Relaxed structures from a DFT study of self-trapped holes (a peroxide at charge +2) in amorphous In-Ga-Zn oxide (In:Ga:Zn = 1:3:6)

They can include metastable forms and reference structures, such as a clean host or a free molecule. Learned potentials proposed many of the starting structures, and made any amorphous part.

A periodic cell (Ga21In7O84Zn42, charge +2), relaxed in r2SCAN:
154
Lattice="12.5908 0 0 0 12.5908 0 0 0 12.5908" pbc="T T T"
O 7.629 7.37 0.161
O 2.76 7.489 0.173
Zn 1.424 0.379 0.303
Ga 1.284 6.46 0.431
O 11.157 4.271 0.619
O 10.659 9.256 0.655
Zn 0.262 3.39 1.009
Zn 10.766 7.298 1.046
Ga 9.488 0.798 1.142
Ga 11.74 10.696 1.143
O 7.686 0.349 1.191
Zn 8.94 10.214 1.313
O 1.586 4.901 1.351
Zn 4.686 10.925 1.403
O 10.269 11.769 1.42
Ga 6.475 3.36 1.475
O 8.278 4.087 1.462
O 3.891 2.237 1.573
O 5.426 9.065 1.588
O 2.904 10.189 1.746
O 5.739 5.029 1.785
In 7.564 6.139 1.768
O 0.052 7.046 1.757
In 3.517 8.256 1.941
Zn 2.952 3.77 2.048
O 1.788 0.168 2.265
O 9.501 6.671 2.313
Zn 10.062 3.796 2.379
O 9.947 1.828 2.613
O 0.108 10.259 2.663
Zn 6.725 0.482 2.87
Zn 3.622 0.934 2.91
O 1.021 3.058 2.917
O 5.025 12.099 2.879
O 6.517 2.39 3.014
Zn 0.339 5.191 3.019
O 8.068 10.096 3.046
Ga 1.791 10.979 2.951
Zn 0.647 1.268 3.318
Zn 0.001 8.391 3.282
Zn 6.495 8.947 3.294
Zn 4.95 5.638 3.45
O 3.478 6.84 3.371
O 11.171 4.699 3.643
O 6.762 6.987 3.584
O 3.701 4.032 3.866
Ga 10.196 6.238 3.932
Ga 10.202 1.115 4.259
O 11.162 7.684 4.473
O 11.981 0.956 4.624
In 5.362 2.959 4.61
O 1.484 8.412 4.55
Ga 8.345 10.983 4.614
O 2.545 11.176 4.621
Zn 2.023 3.606 4.694
O 7.311 12.551 4.69
O 4.153 1.194 4.815
O 5.386 9.505 4.794
O 1.186 5.445 4.886
Ga 2.393 6.882 4.861
In 4.683 11.46 4.857
O 9.932 11.951 4.94
O 8.96 5.454 5.079
Ga 7.254 6.124 5.153
O 5.781 5.007 5.274
O 9.376 2.149 5.571
Zn 1.635 9.92 5.794
Ga 7.864 1.147 6.034
O 12.303 10.272 5.963
Zn 12.344 2.132 6.131
O 1.681 2.392 6.106
O 7.934 9.966 6.077
O 6.533 2.398 6.232
Zn 9.789 4.034 6.162
Ga 11.293 11.761 6.234
In 11.37 8.485 6.346
Zn 6.236 8.835 6.363
O 3.327 6.64 6.464
Zn 0.246 5.527 6.661
O 7.205 7.123 6.671
O 11.655 3.859 6.788
Zn 4.597 5.177 6.826
In 3.799 1.268 6.886
O 4.87 11.893 6.886
O 12.044 0.515 7.227
O 3.864 3.425 7.356
O 0.092 7.315 7.368
O 9.712 8.287 7.607
O 2.359 9.411 7.592
O 7.968 0.459 7.737
Zn 1.967 3.384 7.73
Ga 8.816 9.95 7.67
O 10.296 11.052 7.723
Ga 3.388 7.887 7.806
O 9.222 5.097 7.907
Ga 8.568 6.844 7.89
O 2.478 0.07 7.959
O 5.142 8.389 8.027
Zn 6.601 2.785 8.061
Zn 3.422 10.982 8.056
Ga 0.797 0.43 8.466
O 1.039 4.902 8.455
In 6.247 12.294 8.59
Zn 12.079 3.583 8.691
O 5.151 1.548 8.752
O 5.12 5.49 8.782
Zn 0.783 8.146 8.905
O 7.453 10.253 8.885
O 0.875 2.177 9.112
O 5.888 4.299 9.256
O 8.019 2.795 9.413
Zn 4.226 3.13 9.372
Ga 10.991 11.554 9.388
Zn 8.778 1.012 9.544
Ga 9.216 4.218 9.506
Zn 5.957 7.04 9.513
O 2.62 7.217 9.457
O 7.851 7.17 9.541
Zn 5.717 9.555 9.524
O 4.754 11.192 9.51
O 0.26 11.597 9.549
O 10.616 0.698 9.8
Ga 1.974 5.488 9.958
O 10.918 3.812 10.175
O 2.898 3.946 10.441
O 10.174 10.299 10.429
O 0.166 8.883 10.512
O 7.455 12.496 10.549
Zn 8.337 10.61 10.612
Zn 1.801 2.378 10.866
O 5.262 8.291 10.914
Ga 0.904 10.5 10.944
Zn 6.888 3.56 10.95
O 2.682 10.202 10.968
Zn 3.762 11.793 11.038
O 8.452 4.756 11.128
Zn 3.282 8.366 11.111
Zn 11.335 1.764 11.22
Zn 10.963 8.752 11.245
O 0.773 5.834 11.335
Zn 8.601 6.754 11.264
Zn 11.508 5.247 11.485
O 2.859 0.859 11.572
O 10.513 6.91 11.667
O 9.694 1.801 12.24
O 0.397 2.009 12.229
Ga 6.929 12.193 12.296
O 6.08 2.674 12.371
O 7.569 10.383 12.402
Zn 4.473 1.548 12.509
Zn 9.387 3.676 12.475
Zn 6.36 8.734 12.491
O 0.315 11.385 12.465
O 5.103 12.146 12.508

A periodic cell (Ga21In7O84Zn42, charge +2), relaxed in HSE06:
154
Lattice="12.5908 0 0 0 12.5908 0 0 0 12.5908" pbc="T T T"
O 7.593 7.328 0.147
O 2.761 7.492 0.182
Zn 1.436 0.38 0.305
Ga 1.288 6.462 0.435
O 11.161 4.267 0.612
O 10.67 9.262 0.657
Zn 0.277 3.403 0.985
Zn 10.77 7.304 1.046
Ga 11.746 10.699 1.144
O 7.687 0.328 1.192
Ga 9.481 0.794 1.154
O 1.593 4.905 1.342
Zn 8.951 10.228 1.321
Zn 4.688 10.925 1.429
O 10.281 11.775 1.413
Ga 6.484 3.377 1.472
O 8.281 4.094 1.469
O 3.833 2.214 1.561
O 5.43 9.064 1.59
O 5.748 5.037 1.79
In 7.567 6.14 1.771
O 0.057 7.05 1.752
O 2.915 10.175 1.779
In 3.534 8.251 1.931
Zn 2.96 3.777 2.055
O 1.782 0.158 2.274
O 9.492 6.685 2.308
Zn 10.07 3.778 2.38
O 9.92 1.816 2.63
O 0.11 10.257 2.661
Zn 6.725 0.486 2.876
Zn 3.626 0.933 2.922
O 1.024 3.077 2.914
O 5.024 12.096 2.909
O 6.477 2.39 2.994
Zn 0.343 5.183 3.023
Ga 1.786 10.976 2.954
O 8.084 10.095 3.058
Zn 0.643 1.286 3.297
Zn 12.586 8.39 3.285
Zn 6.506 8.949 3.299
O 3.493 6.866 3.379
Zn 4.957 5.648 3.453
O 11.165 4.715 3.627
O 6.779 6.985 3.583
O 3.716 4.034 3.867
Ga 10.187 6.242 3.919
Ga 10.202 1.106 4.271
O 11.145 7.686 4.471
O 11.979 0.991 4.601
In 5.368 2.962 4.609
O 1.467 8.396 4.566
Ga 8.363 10.989 4.618
O 2.532 11.159 4.628
Zn 2.032 3.61 4.689
O 7.368 12.574 4.676
O 4.155 1.211 4.826
O 5.396 9.513 4.798
O 1.198 5.448 4.886
Ga 2.399 6.883 4.86
In 4.648 11.436 4.861
O 9.96 11.937 4.943
O 8.963 5.453 5.072
Ga 7.261 6.121 5.15
O 5.788 5.01 5.266
O 9.388 2.142 5.584
Zn 1.608 9.906 5.799
Ga 7.866 1.163 6.032
O 12.28 10.247 6.007
Zn 12.347 2.127 6.123
O 1.679 2.4 6.101
O 7.941 9.983 6.081
O 6.553 2.427 6.216
Zn 9.791 4.036 6.163
In 11.357 8.456 6.341
Ga 11.278 11.738 6.263
Zn 6.249 8.835 6.362
O 3.332 6.643 6.462
Zn 0.248 5.523 6.662
O 7.222 7.127 6.657
O 11.656 3.857 6.79
Zn 4.597 5.17 6.817
In 3.791 1.268 6.879
O 4.862 11.896 6.871
O 12.049 0.502 7.213
O 3.854 3.421 7.351
O 0.062 7.305 7.378
O 9.704 8.292 7.596
O 2.369 9.401 7.593
O 7.932 0.484 7.739
Zn 1.957 3.374 7.732
Ga 8.813 9.951 7.675
O 10.273 11.07 7.747
Ga 3.395 7.881 7.807
O 2.466 0.074 7.933
O 9.217 5.102 7.913
Ga 8.567 6.845 7.891
O 5.144 8.378 8.027
Zn 3.413 10.992 8.047
Zn 6.605 2.759 8.062
Ga 0.791 0.429 8.457
O 1.039 4.899 8.457
In 6.232 12.295 8.581
O 5.139 1.541 8.729
Zn 12.079 3.587 8.692
O 5.18 5.474 8.763
Zn 0.795 8.153 8.892
O 7.449 10.257 8.883
O 0.871 2.169 9.105
Zn 4.223 3.138 9.349
O 5.874 4.295 9.25
O 8.02 2.798 9.415
Ga 10.989 11.558 9.405
Zn 8.764 1.01 9.547
Ga 9.212 4.216 9.505
Zn 5.962 7.044 9.525
O 2.621 7.206 9.451
O 7.857 7.168 9.539
Zn 5.707 9.561 9.508
O 4.749 11.199 9.497
O 0.256 11.612 9.556
O 10.604 0.696 9.81
Ga 1.965 5.483 9.959
O 10.914 3.826 10.168
O 2.889 3.941 10.425
O 10.172 10.303 10.434
O 0.166 8.9 10.494
Zn 8.336 10.614 10.607
O 7.442 12.489 10.552
Zn 1.804 2.361 10.858
Zn 6.883 3.575 10.947
O 5.261 8.303 10.908
Ga 0.906 10.505 10.942
O 2.679 10.201 10.971
Zn 3.773 11.783 11.046
O 8.456 4.749 11.126
Zn 3.281 8.362 11.112
Zn 11.326 1.758 11.235
Zn 10.976 8.759 11.249
O 0.778 5.841 11.339
Zn 8.603 6.744 11.264
Zn 11.507 5.258 11.48
O 2.869 0.852 11.566
O 10.511 6.918 11.668
O 0.402 2.003 12.227
O 9.697 1.801 12.263
Ga 6.931 12.175 12.299
O 6.074 2.696 12.376
O 7.576 10.375 12.401
Zn 4.481 1.543 12.522
Zn 9.389 3.679 12.48
Zn 6.364 8.725 12.493
O 0.326 11.377 12.469
O 5.109 12.134 12.519

A periodic cell (Ga21In7O84Zn42, charge +1, net moment 1 μB), relaxed in r2SCAN:
154
Lattice="12.5908 0 0 0 12.5908 0 0 0 12.5908" pbc="T T T"
O 7.589 7.328 0.125
O 2.732 7.5 0.16
Zn 1.466 0.357 0.312
Ga 1.266 6.468 0.439
O 11.157 4.255 0.637
O 10.676 9.252 0.646
Zn 0.281 3.385 0.974
Zn 10.749 7.298 1.034
Ga 11.756 10.698 1.123
O 7.698 0.3 1.224
Ga 9.489 0.784 1.175
O 1.578 4.898 1.335
Zn 8.957 10.218 1.288
Zn 4.68 10.944 1.421
O 10.287 11.764 1.403
Ga 6.481 3.338 1.511
O 8.275 4.076 1.48
O 5.418 9.073 1.514
O 3.845 2.229 1.562
O 5.729 5.008 1.774
In 7.547 6.128 1.751
O 0.022 7.036 1.761
O 2.906 10.209 1.787
In 3.509 8.273 1.915
Zn 2.94 3.777 2.06
O 1.782 0.16 2.295
O 9.476 6.685 2.301
Zn 10.047 3.769 2.391
O 9.894 1.815 2.659
O 0.09 10.283 2.664
Zn 6.725 0.495 2.89
O 1.017 3.066 2.912
O 5.007 12.145 2.885
Zn 3.608 0.973 2.95
Zn 0.292 5.174 2.985
O 8.102 10.133 3.031
Ga 1.78 10.967 3.001
O 6.496 2.4 3.068
Zn 6.523 8.984 3.2
Zn 0.617 1.274 3.295
O 3.429 6.797 3.281
Zn 12.524 8.417 3.266
Zn 4.923 5.626 3.429
O 6.746 7.018 3.545
O 11.131 4.695 3.644
O 3.699 4.011 3.882
Ga 10.167 6.238 3.921
Ga 10.171 1.154 4.328
O 1.486 8.464 4.43
O 11.114 7.697 4.462
O 11.964 1.051 4.625
Ga 8.369 11.028 4.6
O 7.346 0.01 4.705
In 5.36 2.963 4.684
Zn 1.999 3.627 4.7
O 5.419 9.589 4.662
O 2.523 11.165 4.677
O 1.112 5.445 4.831
Ga 2.311 6.892 4.754
O 4.15 1.198 4.881
In 4.655 11.5 4.87
O 9.969 11.966 4.957
O 8.934 5.478 5.085
Ga 7.238 6.182 5.128
O 5.788 5.03 5.235
O 9.322 2.171 5.633
Zn 1.626 9.853 5.827
O 12.28 10.215 5.95
Ga 7.816 1.161 6.12
O 7.985 9.997 6.054
Zn 12.396 2.134 6.165
O 1.729 2.437 6.152
Zn 9.761 4.061 6.201
O 3.178 6.654 6.333
Zn 6.258 8.951 6.253
Ga 11.318 11.728 6.251
O 6.482 2.409 6.365
In 11.294 8.452 6.362
O 7.172 7.213 6.623
Zn 4.565 5.28 6.744
Zn 0.234 5.523 6.657
O 11.635 3.84 6.801
O 4.964 11.908 6.902
In 3.89 1.264 6.998
O 12.146 0.463 7.204
O 3.955 3.531 7.414
O 0.014 7.291 7.369
O 9.653 8.285 7.649
O 2.286 9.297 7.627
O 4.939 8.944 7.708
Ga 8.82 9.982 7.673
O 10.333 11.04 7.749
O 7.976 0.34 7.751
Zn 2.051 3.418 7.77
Ga 3.468 7.758 7.796
O 9.16 5.127 7.916
Ga 8.46 6.87 7.913
Zn 3.595 10.789 8.005
O 2.583 12.518 7.953
Zn 6.531 2.951 8.197
O 4.873 6.485 8.245
Ga 0.911 0.365 8.438
O 1.015 4.888 8.447
Zn 12.121 3.516 8.689
In 6.244 12.277 8.688
O 5.136 1.588 8.841
Zn 0.86 8.271 8.786
O 7.49 10.198 8.917
O 0.96 2.125 9.076
O 8.096 2.758 9.366
Zn 4.3 3.344 9.445
Zn 5.829 9.265 9.429
Ga 11.044 11.55 9.411
Zn 8.816 0.977 9.482
Ga 9.239 4.204 9.499
O 2.537 7.222 9.475
O 5.919 4.4 9.629
O 7.725 7.126 9.567
O 4.854 11.034 9.565
O 0.309 11.597 9.564
O 10.655 0.7 9.786
Zn 5.943 6.379 9.831
Ga 1.876 5.527 9.97
O 10.948 3.792 10.159
O 0.165 8.897 10.446
O 2.827 3.993 10.453
O 10.21 10.332 10.48
Zn 8.362 10.599 10.622
O 7.496 12.498 10.574
Zn 1.845 2.343 10.849
O 5.269 8.07 10.841
Ga 0.941 10.471 10.946
Zn 6.928 3.463 10.992
O 2.712 10.162 11.023
Zn 3.806 11.75 10.998
O 8.507 4.724 11.14
Zn 3.298 8.312 11.058
Zn 11.352 1.741 11.23
Zn 8.603 6.735 11.24
Zn 10.997 8.74 11.219
O 0.707 5.844 11.366
Zn 11.465 5.229 11.489
O 2.887 0.817 11.565
O 10.496 6.915 11.659
O 0.426 1.988 12.22
O 9.727 1.78 12.276
Ga 6.944 12.171 12.309
O 6.153 2.565 12.444
Zn 6.327 8.696 12.407
O 7.566 10.349 12.395
Zn 4.494 1.507 12.531
Zn 9.391 3.648 12.493
O 0.343 11.374 12.46
O 5.12 12.127 12.509

A periodic cell (Ga21In7O84Zn42, charge +1, net moment 1 μB), relaxed in HSE06:
154
Lattice="12.5908 0 0 0 12.5908 0 0 0 12.5908" pbc="T T T"
O 7.556 7.281 0.111
O 2.736 7.5 0.165
Zn 1.474 0.36 0.313
Ga 1.273 6.467 0.439
O 11.165 4.253 0.629
O 10.688 9.259 0.649
Zn 0.294 3.393 0.954
Zn 10.758 7.304 1.034
Ga 11.765 10.701 1.122
O 7.702 0.277 1.226
Ga 9.485 0.781 1.186
O 1.587 4.899 1.327
Zn 8.969 10.235 1.299
Zn 4.688 10.942 1.449
O 10.303 11.771 1.397
Ga 6.499 3.348 1.511
O 8.284 4.081 1.49
O 5.423 9.07 1.521
O 3.8 2.204 1.557
O 5.744 5.01 1.776
In 7.556 6.125 1.754
O 0.033 7.039 1.755
O 2.918 10.195 1.81
In 3.526 8.269 1.899
Zn 2.946 3.774 2.065
O 1.774 0.152 2.303
O 9.474 6.693 2.293
Zn 10.062 3.753 2.393
O 9.877 1.804 2.672
O 0.096 10.28 2.659
Zn 6.727 0.492 2.897
O 1.021 3.076 2.906
O 5.007 12.139 2.917
Zn 3.61 0.965 2.962
Zn 0.301 5.172 2.986
O 8.116 10.131 3.044
Ga 1.781 10.964 2.998
O 6.469 2.395 3.053
Zn 6.533 8.983 3.211
Zn 0.613 1.286 3.285
O 3.449 6.829 3.292
Zn 12.522 8.417 3.267
Zn 4.931 5.635 3.422
O 6.768 7.013 3.542
O 11.134 4.712 3.627
O 3.711 4.016 3.882
Ga 10.163 6.242 3.908
Ga 10.168 1.144 4.337
O 1.467 8.454 4.449
O 11.1 7.7 4.458
O 11.957 1.076 4.608
Ga 8.38 11.027 4.609
O 7.388 0.023 4.698
In 5.365 2.963 4.674
Zn 2.005 3.632 4.693
O 5.431 9.597 4.67
O 2.518 11.154 4.675
O 1.128 5.453 4.828
Ga 2.318 6.9 4.752
O 4.15 1.216 4.894
In 4.632 11.48 4.881
O 9.985 11.955 4.96
O 8.941 5.471 5.072
Ga 7.25 6.171 5.122
O 5.796 5.028 5.217
O 9.327 2.163 5.641
Zn 1.6 9.854 5.827
O 12.257 10.2 5.986
Ga 7.814 1.172 6.117
O 1.719 2.453 6.146
O 7.992 10 6.059
Zn 12.393 2.132 6.157
Zn 9.759 4.058 6.204
O 6.497 2.435 6.346
O 3.184 6.664 6.333
Zn 6.267 8.937 6.254
Ga 11.299 11.713 6.275
In 11.286 8.432 6.352
O 7.191 7.195 6.615
Zn 4.54 5.27 6.695
Zn 0.234 5.522 6.654
O 11.634 3.844 6.799
O 4.94 11.911 6.893
In 3.888 1.268 6.992
O 12.138 0.458 7.194
O 3.94 3.538 7.411
O 12.589 7.289 7.368
O 9.653 8.283 7.633
O 2.29 9.309 7.625
O 4.968 8.859 7.715
Ga 8.818 9.973 7.678
O 7.943 0.358 7.752
Zn 2.037 3.405 7.778
Ga 3.452 7.776 7.786
O 10.311 11.053 7.768
O 9.16 5.123 7.921
Ga 8.468 6.864 7.911
O 2.565 12.559 7.946
Zn 3.556 10.826 8.023
Zn 6.534 2.935 8.195
O 4.88 6.463 8.249
Ga 0.892 0.377 8.433
O 1.013 4.891 8.444
Zn 12.112 3.534 8.688
In 6.226 12.279 8.674
O 5.132 1.589 8.813
Zn 0.857 8.268 8.778
O 7.489 10.196 8.915
O 0.938 2.129 9.076
O 8.093 2.761 9.367
Zn 4.304 3.368 9.427
Zn 5.813 9.277 9.416
Ga 11.037 11.552 9.424
Zn 8.797 0.973 9.483
Ga 9.23 4.202 9.501
O 2.545 7.212 9.46
O 4.845 11.044 9.55
O 5.91 4.412 9.641
O 7.748 7.116 9.565
O 0.3 11.611 9.566
O 10.637 0.694 9.798
Zn 5.968 6.389 9.871
Ga 1.871 5.523 9.964
O 10.94 3.81 10.155
O 2.814 3.987 10.432
O 0.167 8.913 10.433
O 10.205 10.332 10.479
Zn 8.357 10.601 10.615
O 7.479 12.489 10.575
Zn 1.846 2.328 10.841
O 5.271 8.082 10.844
Ga 0.942 10.48 10.94
Zn 6.917 3.472 10.993
O 2.709 10.162 11.012
Zn 3.817 11.739 11.013
O 8.508 4.713 11.142
Zn 3.298 8.309 11.056
Zn 11.342 1.734 11.24
Zn 8.614 6.722 11.245
Zn 11.008 8.749 11.223
O 0.717 5.851 11.365
Zn 11.47 5.24 11.483
O 2.899 0.814 11.564
O 10.501 6.923 11.66
O 0.429 1.983 12.216
O 9.732 1.782 12.299
Ga 6.947 12.155 12.312
Zn 6.337 8.688 12.417
O 7.576 10.342 12.395
Zn 4.503 1.499 12.549
O 6.153 2.575 12.455
Zn 9.398 3.652 12.499
O 0.355 11.368 12.461
O 5.127 12.114 12.524

A periodic cell (Ga21In7O84Zn42, charge +1, net moment 1 μB), relaxed in HSE06:
154
Lattice="12.5908 0 0 0 12.5908 0 0 0 12.5908" pbc="T T T"
O 7.546 7.273 0.106
O 2.738 7.499 0.163
Zn 1.474 0.357 0.313
Ga 1.274 6.466 0.438
O 11.166 4.256 0.631
O 10.689 9.258 0.648
Zn 0.294 3.394 0.953
Zn 10.759 7.304 1.035
Ga 11.766 10.7 1.119
O 7.704 0.275 1.226
Ga 9.486 0.781 1.185
O 1.586 4.899 1.328
Zn 8.971 10.236 1.3
Zn 4.688 10.943 1.449
O 10.306 11.772 1.396
Ga 6.499 3.349 1.512
O 8.284 4.083 1.491
O 5.423 9.072 1.518
O 3.803 2.208 1.561
O 5.743 5.01 1.779
In 7.553 6.126 1.755
O 0.034 7.04 1.755
O 2.918 10.197 1.81
In 3.526 8.271 1.898
Zn 2.945 3.777 2.067
O 1.771 0.154 2.304
O 9.471 6.696 2.292
Zn 10.061 3.756 2.395
O 9.879 1.806 2.671
O 0.097 10.281 2.657
Zn 6.725 0.492 2.894
O 1.015 3.078 2.906
O 5.005 12.143 2.915
Zn 3.604 0.966 2.963
Zn 0.297 5.175 2.987
O 8.115 10.132 3.043
Ga 1.781 10.966 2.999
O 6.473 2.395 3.054
Zn 6.531 8.986 3.211
Zn 0.604 1.287 3.281
O 3.447 6.829 3.289
Zn 12.523 8.419 3.268
Zn 4.929 5.636 3.422
O 6.765 7.017 3.545
O 11.128 4.717 3.631
O 3.707 4.018 3.886
Ga 10.157 6.248 3.909
Ga 10.162 1.146 4.338
O 1.468 8.454 4.449
O 11.099 7.704 4.456
O 11.952 1.075 4.608
Ga 8.376 11.028 4.609
O 7.386 0.025 4.696
In 5.364 2.961 4.672
Zn 2 3.631 4.692
O 5.428 9.602 4.666
O 2.518 11.155 4.675
O 1.128 5.455 4.831
Ga 2.319 6.902 4.751
O 4.146 1.218 4.892
In 4.632 11.486 4.88
O 9.98 11.957 4.961
O 8.937 5.49 5.084
Ga 7.24 6.181 5.13
O 5.795 5.026 5.215
O 9.321 2.168 5.638
Zn 1.598 9.857 5.828
O 12.252 10.197 5.978
Ga 7.81 1.173 6.117
O 1.71 2.453 6.142
O 7.985 10.001 6.059
Zn 12.387 2.13 6.159
Zn 9.753 4.063 6.205
O 6.491 2.435 6.349
O 3.198 6.671 6.328
Zn 6.252 8.956 6.263
Ga 11.298 11.711 6.272
In 11.285 8.429 6.353
O 7.157 7.195 6.633
Zn 4.526 5.253 6.685
Zn 0.229 5.516 6.657
O 11.628 3.841 6.803
O 4.958 11.925 6.889
In 3.898 1.264 6.995
O 12.141 0.451 7.192
O 3.936 3.528 7.413
O 12.58 7.28 7.372
O 9.643 8.278 7.622
O 2.272 9.303 7.624
O 4.936 8.925 7.71
Ga 8.816 9.972 7.676
O 7.947 0.363 7.753
Zn 2.033 3.393 7.778
Ga 3.464 7.79 7.777
O 10.312 11.048 7.766
O 9.151 5.122 7.92
Ga 8.458 6.863 7.911
O 2.574 12.544 7.936
Zn 3.584 10.808 8.012
Zn 6.538 2.935 8.198
O 4.888 6.443 8.244
Ga 0.902 0.366 8.425
O 1.015 4.884 8.443
Zn 12.114 3.527 8.689
In 6.234 12.283 8.679
O 5.137 1.592 8.82
Zn 0.863 8.267 8.771
O 7.492 10.195 8.917
O 0.943 2.119 9.073
O 8.095 2.762 9.37
Zn 4.306 3.363 9.431
Zn 5.81 9.283 9.413
Ga 11.04 11.55 9.419
Zn 8.803 0.976 9.484
Ga 9.232 4.205 9.502
O 2.564 7.201 9.452
O 5.909 4.412 9.65
O 7.747 7.115 9.568
O 4.854 11.056 9.559
O 0.304 11.607 9.563
O 10.641 0.692 9.797
Zn 5.971 6.386 9.885
Ga 1.874 5.519 9.961
O 10.941 3.811 10.154
O 2.814 3.983 10.432
O 0.174 8.905 10.432
O 10.211 10.329 10.477
Zn 8.363 10.599 10.615
O 7.489 12.489 10.577
Zn 1.847 2.324 10.84
O 5.272 8.08 10.837
Ga 0.946 10.476 10.936
Zn 6.92 3.471 10.996
O 2.713 10.159 11.013
Zn 3.816 11.741 11.014
O 8.511 4.714 11.144
Zn 3.299 8.306 11.053
Zn 11.344 1.73 11.241
Zn 8.618 6.723 11.248
Zn 11.014 8.748 11.221
O 0.721 5.85 11.363
Zn 11.473 5.24 11.481
O 2.899 0.814 11.568
O 10.504 6.923 11.661
O 0.429 1.982 12.217
O 9.733 1.783 12.299
Ga 6.949 12.153 12.311
Zn 6.338 8.689 12.414
O 7.578 10.34 12.394
O 6.155 2.573 12.458
Zn 9.4 3.653 12.5
O 0.356 11.365 12.457
O 5.13 12.116 12.526
Zn 4.504 1.499 12.553
